Relaxed point defects in Ba4SiP4 (P-43n)

Each is one defect in a periodic cell, named by the atoms that it adds and removes. Nearby atoms may have rearranged, and its site needn't be the most stable one. Unless it was free, the lattice is the bulk crystal's, which may come from another functional.

One P vacancy (Ba32P31Si8, charge +3), relaxed in r2SCAN:
71
Lattice="13.0829 0 0 0 13.0829 0 0 0 13.0829" pbc="T T T"
Si 6.556 9.802 -0.001
Si 0.233 0.235 0.237
P 11.649 1.206 1.212
Ba 1.76 8.397 1.224
P 1.221 11.66 1.213
P 7.953 4.513 1.309
Ba 11.298 4.631 1.255
P 5.126 8.589 1.297
P 5.213 2.01 1.399
P 7.897 11.083 1.369
Ba 8.394 1.224 1.762
Ba 4.656 11.862 1.76
Ba 4.829 5.367 1.924
Ba 8.27 7.742 1.931
P 1.402 5.211 2.018
P 11.662 7.843 2.009
Ba 2.077 2.069 2.074
Ba 11.119 11.113 2.079
Si 13.076 6.532 3.282
P 11.766 5.106 4.514
P 1.308 7.952 4.51
Ba 8.446 4.626 4.625
Ba 4.63 8.458 4.623
Ba 1.251 11.305 4.638
Ba 11.872 1.754 4.655
Ba 5.367 1.927 4.823
Ba 7.742 11.16 4.804
P 8.596 1.308 5.13
P 4.515 11.774 5.104
P 2.022 1.409 5.211
P 5.213 5.223 5.217
P 7.859 7.867 5.218
P 11.086 11.658 5.24
Ba 11.147 8.236 5.332
Ba 1.92 4.829 5.365
Si 6.537 6.543 6.541
Si 3.287 13.081 6.533
Si 9.805 0.004 6.558
Ba 11.154 4.806 7.742
Ba 1.934 8.275 7.744
P 2.02 11.661 7.845
P 4.523 1.305 7.949
P 11.09 1.372 7.895
P 7.864 5.218 7.858
P 5.212 7.857 7.864
P 8.594 11.759 7.969
Ba 5.342 11.147 8.234
Ba 7.75 1.936 8.277
Ba 11.907 11.286 8.283
Ba 1.223 1.76 8.392
Ba 4.627 4.624 8.452
Ba 8.452 8.459 8.458
P 1.302 5.13 8.598
P 11.756 7.969 8.582
Si 13.079 6.562 9.8
Ba 11.112 2.079 11.114
P 11.653 5.243 11.087
P 1.364 7.907 11.082
Ba 2.079 11.125 11.115
Ba 8.228 5.346 11.152
Ba 4.808 7.74 11.153
Ba 4.628 1.257 11.299
Ba 8.28 11.913 11.282
P 1.2 1.22 11.654
P 7.838 2.024 11.66
P 5.24 11.091 11.657
P 5.097 4.517 11.775
P 7.973 8.598 11.756
Ba 1.753 4.663 11.865
Ba 11.276 8.279 11.903
Si 6.53 3.287 13.08

One P vacancy (Ba32P31Si8, charge +1), loosely relaxed in r2SCAN:
71
Lattice="13.0829 0 0 0 13.0829 0 0 0 13.0829" pbc="T T T"
Ba 11.335 4.621 1.215
Ba 1.747 8.459 1.222
P 11.767 1.324 1.317
P 7.953 4.511 1.317
P 5.135 8.546 1.305
P 1.322 11.771 1.332
P 5.226 1.991 1.402
P 7.86 11.06 1.404
Ba 8.475 1.195 1.737
Ba 4.61 11.819 1.754
Ba 1.903 1.923 1.927
Ba 4.788 5.322 1.917
Ba 8.289 7.747 1.908
Ba 11.173 11.167 1.921
P 1.415 5.229 2.022
P 11.668 7.85 2.008
Si 13.077 6.538 3.268
P 11.753 5.123 4.515
P 1.301 7.967 4.518
Ba 11.857 1.751 4.61
Ba 8.459 4.61 4.611
Ba 4.607 8.422 4.607
Ba 5.312 1.866 4.724
Ba 1.255 11.387 4.681
Ba 7.744 11.146 4.764
P 8.531 1.314 5.139
P 4.514 11.72 5.109
P 7.852 7.847 5.213
P 11.049 11.663 5.241
P 2.054 1.454 5.271
Ba 1.9 4.804 5.321
P 5.219 5.149 5.271
Ba 11.165 8.284 5.318
Si 6.556 6.528 6.536
Si 9.794 13.068 6.527
Si 3.349 0.018 6.57
Ba 11.183 4.828 7.736
Ba 1.889 8.298 7.747
P 11.056 1.422 7.853
P 7.86 5.218 7.88
P 5.215 7.849 7.87
P 2.054 11.7 7.907
P 8.503 11.805 7.95
Ba 7.865 1.964 8.291
Ba 5.296 11.108 8.268
Ba 1.173 1.716 8.422
Ba 4.615 4.744 8.484
P 11.772 7.953 8.549
Ba 8.471 8.464 8.461
Ba 11.85 11.319 8.469
P 1.322 5.113 8.556
Si 0.001 6.532 9.812
P 11.668 5.221 11.059
P 1.412 7.846 11.058
Ba 11.166 1.924 11.191
Ba 8.295 5.346 11.178
Ba 4.78 7.764 11.205
Ba 1.911 11.141 11.173
Ba 8.462 11.869 11.327
Ba 4.613 1.197 11.442
P 7.826 2.014 11.648
P 1.327 1.33 11.747
P 5.225 11.063 11.654
P 5.115 4.5 11.763
P 7.96 8.563 11.759
P 11.766 11.762 11.755
Ba 1.743 4.62 11.875
Ba 11.333 8.464 11.858
Si 6.55 3.276 13.081
Si 6.551 9.811 13.074
Si 0.007 13.081 13.077

One P vacancy (Ba32P31Si8, charge +2, atomic moments summing to 0.3 μB), relaxed in r2SCAN:
71
Lattice="13.0829 0 0 0 13.0829 0 0 0 13.0829" pbc="T T T"
Si 6.532 3.279 -0.001
Si 0.093 0.096 0.096
Ba 11.311 4.627 1.242
Ba 1.76 8.42 1.224
P 11.698 1.26 1.275
P 7.951 4.518 1.31
P 5.136 8.586 1.301
P 1.273 11.703 1.264
P 5.211 2.012 1.401
P 7.907 11.078 1.37
Ba 8.42 1.226 1.762
Ba 4.652 11.873 1.75
Ba 4.806 5.343 1.927
Ba 8.277 7.745 1.929
Ba 1.971 1.968 1.966
P 1.404 5.207 2.021
P 11.664 7.852 2.013
Ba 11.157 11.152 2.032
Si 13.081 6.533 3.275
P 11.762 5.117 4.517
P 1.308 7.954 4.514
Ba 8.445 4.628 4.626
Ba 4.626 8.453 4.624
Ba 1.242 11.314 4.634
Ba 11.877 1.751 4.654
Ba 5.344 1.929 4.805
Ba 7.752 11.159 4.799
P 8.592 1.312 5.137
P 4.521 11.77 5.113
P 2.022 1.408 5.208
P 5.213 5.221 5.217
P 7.858 7.868 5.217
P 11.084 11.657 5.242
Ba 1.922 4.812 5.345
Ba 11.149 8.249 5.331
Si 3.28 0.001 6.533
Si 6.537 6.542 6.54
Si 9.808 13.081 6.559
Ba 11.154 4.8 7.748
Ba 1.931 8.278 7.742
P 4.526 1.305 7.949
P 11.083 1.369 7.908
P 7.864 5.218 7.859
P 5.214 7.858 7.864
P 2.02 11.665 7.855
P 8.584 11.755 7.967
Ba 5.334 11.149 8.249
Ba 7.748 1.935 8.278
Ba 11.904 11.288 8.311
Ba 1.227 1.763 8.419
Ba 4.626 4.623 8.447
Ba 8.452 8.457 8.453
P 1.308 5.136 8.594
P 11.752 7.963 8.575
Si 13.076 6.56 9.804
P 11.652 5.242 11.083
P 1.365 7.918 11.072
Ba 11.154 2.032 11.158
Ba 8.247 5.338 11.153
Ba 4.798 7.754 11.152
Ba 2.03 11.164 11.156
Ba 4.627 1.247 11.31
Ba 8.307 11.911 11.292
P 1.26 1.282 11.704
P 7.851 2.025 11.662
P 5.24 11.091 11.655
P 5.11 4.525 11.77
P 7.967 8.589 11.752
Ba 1.747 4.663 11.876
Ba 11.288 8.308 11.902
Si 6.557 9.809 13.077

One Ba vacancy (Ba31P32Si8, charge -2), relaxed in r2SCAN:
71
Lattice="13.0829 0 0 0 13.0829 0 0 0 13.0829" pbc="T T T"
Si 0.047 0.048 0.05
Si 6.477 9.851 0.035
P 11.671 1.315 1.235
Ba 11.401 4.594 1.247
Ba 1.747 8.474 1.231
P 8.023 4.585 1.266
P 5.088 8.565 1.329
P 1.235 11.676 1.318
P 5.353 2.055 1.401
P 7.781 11.102 1.429
Ba 8.476 1.232 1.746
Ba 4.447 12.062 1.743
Ba 4.733 5.226 1.901
Ba 8.26 7.768 1.906
Ba 11.137 11.183 1.87
P 11.616 7.881 2.043
P 1.407 5.352 2.064
Si 13.064 6.607 3.291
Ba 12.07 1.731 4.451
P 11.756 5.156 4.548
Ba 8.46 4.609 4.59
P 1.266 8.018 4.588
Ba 4.598 8.465 4.605
Ba 1.238 11.402 4.601
Ba 5.227 1.902 4.726
Ba 7.74 11.195 4.775
P 8.573 1.334 5.09
Ba 1.897 4.727 5.23
P 5.211 5.216 5.214
P 7.848 7.875 5.221
P 11.087 11.692 5.182
P 4.544 11.76 5.157
Ba 11.147 8.325 5.341
P 2.064 1.408 5.351
Si 9.855 0.035 6.479
Si 6.537 6.54 6.54
Si 3.29 13.063 6.608
Ba 11.197 4.772 7.746
P 11.111 1.431 7.778
P 7.879 5.222 7.845
Ba 1.906 8.265 7.775
P 5.218 7.844 7.876
P 2.05 11.611 7.885
P 8.6 11.774 7.927
P 4.593 1.26 8.016
Ba 7.777 1.906 8.267
Ba 5.349 11.146 8.326
Ba 1.231 1.743 8.474
Ba 4.612 4.591 8.463
Ba 8.462 8.47 8.467
Ba 11.877 11.358 8.455
P 1.335 5.09 8.577
P 11.774 7.924 8.592
Si 0.035 6.481 9.854
Ba 11.176 1.86 11.136
P 11.699 5.178 11.09
P 1.428 7.787 11.106
Ba 8.322 5.353 11.153
Ba 4.777 7.739 11.194
Ba 1.863 11.142 11.178
Ba 4.597 1.247 11.392
Ba 8.451 11.878 11.353
P 7.881 2.053 11.612
P 1.311 1.239 11.675
P 5.177 11.093 11.702
P 11.74 11.738 11.742
P 5.154 4.548 11.76
P 7.93 8.604 11.774
Ba 11.354 8.455 11.872
Ba 1.74 4.457 12.064
Si 6.607 3.293 13.063

One Ba vacancy (Ba31P32Si8, charge -1, atomic moments summing to 0.5 μB), relaxed in r2SCAN:
71
Lattice="13.0829 0 0 0 13.0829 0 0 0 13.0829" pbc="T T T"
Si 0.03 0.025 0.025
Si 6.481 9.849 0.037
P 11.696 1.325 1.211
Ba 11.377 4.631 1.242
Ba 1.742 8.466 1.227
P 8.026 4.576 1.269
P 5.082 8.572 1.33
P 1.225 11.68 1.314
P 5.361 2.05 1.397
P 7.78 11.11 1.432
Ba 8.472 1.233 1.746
Ba 4.468 12.038 1.753
Ba 4.75 5.236 1.905
Ba 8.25 7.77 1.906
Ba 11.115 11.164 1.901
P 11.62 7.892 2.044
P 1.401 5.354 2.073
Si 13.057 6.614 3.305
Ba 12.052 1.745 4.47
P 11.753 5.159 4.54
Ba 8.456 4.608 4.601
P 1.27 8.018 4.58
Ba 4.6 8.463 4.609
Ba 1.237 11.381 4.625
Ba 5.245 1.902 4.735
Ba 7.733 11.196 4.78
P 8.582 1.333 5.084
Ba 1.901 4.741 5.25
P 5.21 5.216 5.217
P 7.845 7.877 5.22
P 11.089 11.694 5.185
P 4.536 11.76 5.159
P 2.064 1.398 5.354
Ba 11.138 8.321 5.358
Si 9.853 0.035 6.482
Si 6.539 6.54 6.542
Si 3.3 13.058 6.615
Ba 11.19 4.78 7.741
P 11.121 1.43 7.772
P 7.879 5.218 7.845
Ba 1.911 8.254 7.773
P 5.216 7.843 7.875
P 2.05 11.612 7.895
P 8.606 11.771 7.927
P 4.587 1.268 8.014
Ba 7.778 1.911 8.253
Ba 5.357 11.138 8.322
Ba 11.878 11.351 8.447
Ba 1.234 1.74 8.465
Ba 4.619 4.597 8.468
Ba 8.459 8.46 8.469
P 1.333 5.083 8.584
P 11.776 7.926 8.595
Si 0.032 6.481 9.849
Ba 11.157 1.894 11.106
P 11.697 5.185 11.094
Ba 8.312 5.366 11.145
P 1.426 7.783 11.109
Ba 4.793 7.731 11.188
Ba 1.901 11.115 11.167
Ba 8.438 11.877 11.344
Ba 4.618 1.242 11.381
P 7.885 2.054 11.609
P 1.292 1.235 11.669
P 5.183 11.093 11.701
P 5.15 4.539 11.766
P 7.931 8.61 11.776
P 11.748 11.754 11.751
Ba 11.335 8.445 11.864
Ba 1.748 4.469 12.05
Si 6.613 3.296 13.059

One interstitial P atom (Ba32P33Si8, charge +1), relaxed in r2SCAN:
73
Lattice="13.0829 0 0 0 13.0829 0 0 0 13.0829" pbc="T T T"
Si 6.859 3.274 0.006
Si 6.539 9.823 0.01
P 3.974 3.301 0.172
Ba 11.359 4.641 1.243
Ba 1.727 8.436 1.233
P 11.752 1.314 1.307
P 5.363 2.049 1.327
P 5.117 8.596 1.33
P 1.29 11.735 1.303
P 8.06 4.544 1.362
P 7.827 11.107 1.408
Ba 4.554 11.816 1.731
Ba 8.588 1.152 1.802
Ba 1.787 1.914 1.886
Ba 8.3 7.794 1.943
Ba 11.157 11.141 1.934
P 11.644 7.876 2.037
P 1.393 5.268 2.071
Ba 4.847 5.473 2.063
Si 13.05 6.569 3.308
Ba 11.867 1.754 4.638
P 11.724 5.148 4.552
P 1.29 7.978 4.556
Ba 1.167 11.347 4.615
Ba 8.452 4.627 4.681
Ba 4.586 8.494 4.671
Ba 5.294 1.924 4.821
Ba 7.721 11.172 4.787
P 8.521 1.336 5.126
P 4.503 11.786 5.098
P 2.007 1.421 5.205
P 7.83 7.86 5.24
P 11.02 11.681 5.208
Ba 1.871 4.792 5.319
P 5.191 5.211 5.283
Ba 11.147 8.311 5.35
Si 9.785 0.01 6.527
Si 3.246 13.08 6.517
Si 6.516 6.556 6.581
P 11.047 1.425 7.832
Ba 11.154 4.799 7.76
Ba 1.881 8.299 7.765
P 2.011 11.665 7.838
P 4.515 1.328 7.92
P 7.824 5.243 7.93
P 5.186 7.868 7.896
P 8.535 11.786 7.946
Ba 7.755 1.938 8.28
Ba 5.309 11.171 8.263
Ba 1.202 1.744 8.435
Ba 4.565 4.623 8.432
Ba 11.855 11.354 8.449
Ba 8.436 8.499 8.474
P 1.276 5.122 8.571
P 11.735 7.963 8.574
Si 13.057 6.559 9.812
Ba 11.208 1.913 11.124
P 11.64 5.245 11.078
Ba 8.406 5.41 11.138
P 1.406 7.845 11.073
Ba 1.884 11.149 11.142
Ba 4.639 1.127 11.214
Ba 4.779 7.799 11.181
Ba 8.457 11.853 11.32
P 1.254 1.232 11.692
P 7.976 2.026 11.651
P 5.221 11.043 11.65
P 7.95 8.548 11.802
P 11.691 11.719 11.769
P 5.242 4.446 11.867
Ba 1.598 4.636 11.87
Ba 11.331 8.474 11.883
Si 13.04 13.032 13.053

One interstitial P atom (Ba32P33Si8, charge +3), loosely relaxed in r2SCAN:
73
Lattice="13.0829 0 0 0 13.0829 0 0 0 13.0829" pbc="T T T"
Si 6.249 3.218 0.024
Si 6.505 9.786 0.017
P 7.962 4.319 1.193
Ba 11.536 4.677 1.23
Ba 1.733 8.493 1.209
P 5.124 8.502 1.308
P 11.699 1.25 1.372
P 1.261 11.814 1.374
P 5.16 1.984 1.466
P 7.816 11.01 1.456
Ba 4.57 11.801 1.801
Ba 8.3 7.789 1.945
Ba 11.152 11.09 1.942
Ba 8.391 0.973 2.009
Ba 1.872 1.934 1.96
P 1.457 5.265 2.017
Ba 4.664 5.392 1.963
P 11.68 7.841 2.019
Si 0.026 6.568 3.296
P 11.802 5.119 4.517
P 1.343 7.971 4.515
Ba 4.623 8.48 4.644
Ba 11.882 1.742 4.674
Ba 8.52 4.61 4.69
Ba 1.191 11.341 4.676
Ba 5.296 1.915 4.846
Ba 7.725 11.128 4.87
P 8.524 1.319 5.195
P 2.03 1.418 5.25
P 5.259 5.22 5.152
P 7.89 7.846 5.212
P 11.019 11.668 5.223
P 4.512 11.764 5.153
Ba 11.185 8.284 5.334
Ba 1.907 4.804 5.354
Si 6.554 6.537 6.515
Si 3.275 13.073 6.569
Si 9.805 13.072 6.565
Ba 1.927 8.297 7.747
P 11.068 1.417 7.844
Ba 11.207 4.797 7.752
P 7.88 5.195 7.815
P 5.245 7.831 7.866
P 2.03 11.678 7.898
P 4.541 1.311 7.983
P 8.555 11.791 8.006
Ba 7.769 1.911 8.266
Ba 5.321 11.144 8.307
Ba 1.213 1.763 8.419
Ba 4.6 4.627 8.394
Ba 8.476 8.494 8.415
P 11.766 7.965 8.547
Ba 11.876 11.325 8.452
P 1.326 5.136 8.57
Si 0.005 6.571 9.789
P 11.677 5.228 11.035
Ba 8.258 5.508 10.975
Ba 11.319 1.913 11.064
Ba 4.75 7.787 11.137
P 1.408 7.874 11.065
Ba 1.868 11.135 11.149
Ba 4.44 1.125 11.291
Ba 8.488 11.771 11.357
P 5.096 4.484 11.736
P 5.212 11.076 11.711
P 1.292 1.331 11.79
P 7.802 2.069 11.793
Ba 1.733 4.657 11.828
P 7.94 8.565 11.783
P 11.739 11.751 11.768
Ba 11.337 8.431 11.86
P 9.206 3.191 12.944
Si 13.042 13.061 13.081

One interstitial P atom (Ba32P33Si8, charge -1), relaxed in r2SCAN:
73
Lattice="13.0829 0 0 0 13.0829 0 0 0 13.0829" pbc="T T T"
Si 6.602 3.27 0.035
Si 0.065 0.026 0.066
Si 6.65 9.866 0.078
Ba 11.383 4.59 1.198
P 8 4.549 1.325
P 11.809 1.33 1.387
P 5.254 8.595 1.409
P 1.39 11.821 1.422
P 5.314 2.021 1.482
Ba 1.873 8.561 1.468
P 7.96 11.099 1.489
Ba 8.522 1.213 1.788
Ba 4.691 11.894 1.796
Ba 1.984 1.956 1.948
Ba 4.808 5.344 1.918
Ba 8.358 7.745 1.946
Ba 11.237 11.158 1.949
P 1.458 5.211 2.047
P 11.725 7.819 2.047
Si 0.029 6.489 3.285
P 11.752 5.047 4.474
Ba 8.434 4.586 4.602
P 1.312 7.886 4.594
Ba 11.914 1.674 4.659
Ba 4.669 8.438 4.681
Ba 1.247 11.312 4.718
Ba 7.795 11.147 4.836
Ba 5.371 1.897 4.862
P 8.637 1.294 5.202
P 5.177 5.189 5.234
P 7.857 7.795 5.225
Ba 11.134 8.256 5.245
P 4.579 11.747 5.176
P 2.067 1.388 5.286
Ba 1.893 4.738 5.344
P 11.11 11.606 5.282
Si 6.532 6.468 6.558
Si 3.318 13.048 6.596
Si 9.882 12.999 6.622
Ba 11.03 4.614 7.613
Ba 2.075 8.157 7.662
P 11.132 1.27 7.949
P 7.779 5.1 7.879
P 5.26 7.809 7.9
P 2.079 11.613 7.89
P 4.567 1.275 8.019
P 8.587 11.703 7.996
Ba 7.778 1.844 8.343
P 11.38 7.693 8.261
Ba 8.401 8.442 8.449
Ba 5.348 11.127 8.369
Ba 1.227 1.669 8.515
Ba 4.568 4.603 8.514
P 1.219 5.092 8.546
Ba 11.957 11.063 8.559
Si 12.768 6.475 9.533
P 0.521 8.414 10.184
P 11.637 5.208 11.047
Ba 8.33 5.322 11.148
Ba 11.227 1.89 11.193
Ba 5.072 7.751 11.244
Ba 1.981 11.14 11.233
Ba 4.665 1.222 11.4
Ba 8.562 11.88 11.364
P 2.101 7.981 11.577
P 7.931 2.026 11.712
P 5.367 11.13 11.739
P 1.378 1.374 11.838
P 5.16 4.489 11.809
Ba 1.735 4.781 11.837
P 8.08 8.615 11.839
P 11.831 11.771 11.848
Ba 11.308 8.379 12.063

One interstitial P atom (Ba32P33Si8, charge -3), loosely relaxed in r2SCAN:
73
Lattice="13.0829 0 0 0 13.0829 0 0 0 13.0829" pbc="T T T"
Si 6.559 9.774 0.016
P 7.822 4.581 1.161
Ba 11.465 4.718 1.221
Ba 1.777 8.485 1.194
P 11.811 1.281 1.271
P 5.137 8.527 1.303
P 1.401 11.745 1.289
P 5.136 2.027 1.36
P 7.869 10.988 1.447
Ba 8.398 1.265 1.657
Ba 4.65 11.874 1.749
Ba 1.833 1.929 1.917
Ba 4.802 5.319 1.908
Ba 8.316 7.676 1.934
Ba 11.168 11.254 1.929
P 1.506 5.326 2.028
P 11.726 7.955 2.024
P 10.04 3.132 3.1
Si 0.073 6.643 3.306
P 1.418 8.12 4.493
P 11.912 5.255 4.563
Ba 4.643 8.483 4.598
Ba 1.194 11.383 4.619
Ba 11.85 1.615 4.703
Ba 8.347 4.721 4.718
Ba 5.393 1.935 4.766
Ba 7.782 11.17 4.8
P 4.548 11.779 5.117
P 2.103 1.456 5.216
P 5.154 5.267 5.245
P 8.478 1.156 5.274
Ba 1.896 4.808 5.29
P 7.838 7.919 5.269
Ba 11.172 8.281 5.309
P 11.043 11.575 5.319
Si 3.305 0.014 6.525
Si 6.507 6.57 6.572
Si 9.77 13.007 6.639
Ba 11.144 4.758 7.669
Ba 1.913 8.286 7.712
P 2.041 11.668 7.842
P 4.552 1.3 7.95
P 11.05 1.358 7.946
P 7.814 5.241 7.92
P 5.19 7.887 7.889
P 8.582 11.667 8.107
Ba 7.762 1.91 8.294
Ba 5.363 11.165 8.285
Ba 1.203 1.743 8.429
Ba 4.597 4.601 8.44
P 1.301 5.115 8.525
P 11.777 7.945 8.519
Ba 8.477 8.438 8.486
Ba 11.892 11.31 8.478
Si 13.064 6.523 9.766
P 11.628 5.209 10.966
P 1.408 7.844 11.035
Ba 1.942 11.146 11.137
Ba 11.149 1.909 11.244
Ba 8.271 5.301 11.176
Ba 4.803 7.711 11.167
Ba 4.598 1.191 11.308
Ba 8.464 11.882 11.378
P 7.764 2.03 11.589
P 1.334 1.295 11.681
P 4.967 4.491 11.665
P 5.238 11.037 11.673
P 11.793 11.676 11.741
P 7.971 8.534 11.781
Ba 1.704 4.622 11.874
Ba 11.337 8.432 11.867
Si 6.44 3.308 13.009
Si 0.054 13.027 13.025

One interstitial P atom (Ba32P33Si8, charge +2, atomic moments summing to 0.5 μB), loosely relaxed in r2SCAN:
73
Lattice="13.0829 0 0 0 13.0829 0 0 0 13.0829" pbc="T T T"
Si 6.222 3.238 0.014
Si 6.519 9.792 0.011
Si 13.072 13.043 0.023
P 7.884 4.382 1.209
Ba 11.514 4.654 1.231
Ba 1.741 8.473 1.209
P 5.128 8.507 1.3
P 1.32 11.751 1.339
P 11.753 1.246 1.38
P 7.835 11.014 1.447
P 5.133 1.985 1.454
Ba 4.585 11.812 1.786
Ba 8.297 7.789 1.937
Ba 8.406 1.011 1.966
Ba 1.863 1.91 1.967
P 1.445 5.244 2.02
Ba 4.661 5.391 1.963
P 11.677 7.837 2.017
Ba 11.17 11.121 1.952
Si 0.02 6.556 3.289
P 11.791 5.12 4.524
P 1.339 7.961 4.514
Ba 4.627 8.48 4.635
Ba 11.878 1.734 4.668
Ba 8.507 4.612 4.682
Ba 1.193 11.347 4.662
Ba 5.297 1.917 4.83
Ba 7.741 11.141 4.849
P 8.535 1.322 5.188
P 5.253 5.224 5.162
P 7.889 7.85 5.208
P 11.03 11.663 5.239
P 4.518 11.767 5.152
P 2.027 1.42 5.257
Ba 1.908 4.796 5.345
Ba 11.187 8.291 5.334
Si 6.554 6.54 6.519
Si 3.273 13.074 6.569
Si 9.811 13.073 6.57
Ba 1.923 8.301 7.746
Ba 11.199 4.792 7.77
P 7.878 5.198 7.819
P 11.064 1.418 7.864
P 5.241 7.837 7.86
P 2.03 11.673 7.891
P 4.545 1.314 7.972
P 8.551 11.781 7.996
Ba 7.772 1.911 8.273
Ba 5.323 11.15 8.314
Ba 1.204 1.748 8.438
Ba 4.605 4.617 8.404
Ba 8.483 8.486 8.421
P 11.778 7.965 8.541
Ba 11.884 11.335 8.463
P 1.334 5.135 8.556
Si 0.01 6.56 9.79
P 11.674 5.246 11.039
Ba 8.248 5.49 11
Ba 11.298 1.907 11.13
Ba 4.761 7.783 11.142
P 1.416 7.868 11.059
Ba 1.89 11.135 11.151
Ba 4.452 1.125 11.288
Ba 8.498 11.786 11.358
P 5.051 4.504 11.729
P 5.227 11.08 11.7
P 1.301 1.317 11.788
P 7.756 2.057 11.785
Ba 1.72 4.643 11.837
P 7.951 8.572 11.774
P 11.755 11.74 11.779
Ba 11.34 8.433 11.857
P 9.139 3.233 12.953

One interstitial Ba atom (Ba33P32Si8, charge +1, atomic moments summing to 0.3 μB), relaxed in r2SCAN:
73
Lattice="13.0829 0 0 0 13.0829 0 0 0 13.0829" pbc="T T T"
Ba 6.531 0.002 0.007
Si 6.54 9.721 -0.001
Ba 11.382 4.683 1.192
Ba 1.703 8.406 1.192
P 11.808 1.342 1.328
P 7.972 4.571 1.308
P 5.117 8.503 1.309
P 1.278 11.745 1.33
P 5.191 2.158 1.456
P 7.889 10.929 1.456
Ba 1.949 1.9 1.914
Ba 8.32 7.714 1.944
Ba 11.137 11.179 1.917
Ba 8.746 1.514 1.955
P 1.417 5.212 2.042
Ba 4.764 5.368 1.953
P 11.671 7.874 2.032
Ba 4.339 11.56 1.965
Si 13.081 6.546 3.29
P 11.758 5.137 4.527
P 1.324 7.957 4.526
Ba 11.931 1.761 4.664
Ba 8.452 4.66 4.659
Ba 4.629 8.418 4.661
Ba 1.145 11.329 4.671
Ba 5.334 1.906 4.781
Ba 7.747 11.185 4.783
P 8.568 1.341 5.155
P 2.027 1.405 5.215
P 5.219 5.216 5.222
P 7.867 7.867 5.223
P 4.505 11.741 5.161
P 11.05 11.683 5.209
Ba 1.92 4.786 5.323
Ba 11.159 8.308 5.317
Si 3.261 0.001 6.543
Si 9.821 0.001 6.538
Si 6.544 6.542 6.542
Ba 11.16 4.781 7.759
Ba 1.929 8.299 7.755
P 4.525 1.336 7.918
P 11.064 1.4 7.862
P 7.865 5.212 7.86
P 5.223 7.87 7.859
P 2.026 11.684 7.872
P 8.575 11.74 7.924
Ba 7.758 1.902 8.294
Ba 5.336 11.173 8.298
Ba 1.151 1.761 8.415
Ba 4.626 4.666 8.422
Ba 8.459 8.421 8.425
Ba 11.929 11.325 8.413
P 11.773 7.952 8.54
P 1.323 5.128 8.556
Si 0.003 6.541 9.79
P 11.666 5.211 11.042
P 1.416 7.871 11.046
Ba 4.34 1.516 11.113
Ba 8.314 5.372 11.137
Ba 4.771 7.716 11.126
Ba 8.733 11.577 11.125
Ba 11.136 1.902 11.16
Ba 1.939 11.183 11.162
P 7.881 2.163 11.618
P 5.182 10.924 11.631
P 1.273 1.342 11.745
P 5.106 4.576 11.77
P 7.975 8.519 11.771
P 11.804 11.741 11.752
Ba 1.702 4.683 11.894
Ba 11.379 8.4 11.881
Si -0.001 0.003 13.081
Si 6.536 3.364 13.081

One interstitial Si atom (Ba32P32Si9, charge +4), relaxed in r2SCAN:
73
Lattice="13.0829 0 0 0 13.0829 0 0 0 13.0829" pbc="T T T"
Si 0.007 0.016 0.005
Si 6.551 0.013 0.007
Si 6.551 3.195 0.007
Si 6.548 9.917 0.005
P 5.423 1.586 1.234
Ba 11.407 4.665 1.223
Ba 1.691 8.451 1.219
P 7.677 11.523 1.234
P 11.819 1.347 1.34
P 7.935 4.444 1.281
P 5.167 8.664 1.276
P 1.281 11.769 1.34
Ba 1.898 1.936 1.909
Ba 4.792 5.46 1.934
Ba 8.312 7.655 1.935
Ba 11.203 11.179 1.909
Ba 8.772 1.393 2.027
P 1.449 5.243 2.023
P 11.653 7.872 2.014
Ba 4.329 11.716 2.028
Si 0.007 6.559 3.289
P 11.769 5.142 4.511
P 1.325 7.978 4.512
Ba 11.934 1.782 4.695
Ba 8.496 4.652 4.719
Ba 4.604 8.47 4.716
Ba 1.164 11.34 4.697
Ba 5.35 1.913 4.806
Ba 7.746 11.202 4.809
P 2.058 1.403 5.185
P 8.549 1.37 5.206
P 5.235 5.24 5.194
P 7.861 7.878 5.191
P 11.036 11.714 5.184
P 4.549 11.75 5.205
Ba 1.909 4.813 5.339
Ba 11.18 8.3 5.336
Si 3.284 0.016 6.546
Si 9.814 0.018 6.545
Si 6.55 6.559 6.547
Ba 11.184 4.817 7.753
Ba 1.917 8.304 7.756
P 4.556 1.364 7.885
P 11.046 1.401 7.905
P 7.86 5.241 7.904
P 5.238 7.877 7.899
P 2.057 11.715 7.908
P 8.545 11.752 7.886
Ba 7.752 1.921 8.286
Ba 5.348 11.201 8.285
Ba 1.167 1.776 8.4
Ba 4.605 4.648 8.375
Ba 8.496 8.467 8.374
Ba 11.934 11.34 8.399
P 1.327 5.137 8.586
P 11.777 7.975 8.575
Si 0.009 6.558 9.804
Ba 4.331 1.398 11.064
P 11.651 5.245 11.074
P 1.448 7.875 11.072
Ba 8.767 11.72 11.065
Ba 11.204 1.935 11.182
Ba 8.308 5.465 11.162
Ba 4.787 7.648 11.159
Ba 1.892 11.181 11.181
P 1.281 1.348 11.753
P 5.169 4.445 11.814
P 7.93 8.669 11.814
P 11.814 11.769 11.755
P 7.676 1.587 11.863
Ba 1.691 4.668 11.874
Ba 11.407 8.455 11.868
P 5.42 11.527 11.861
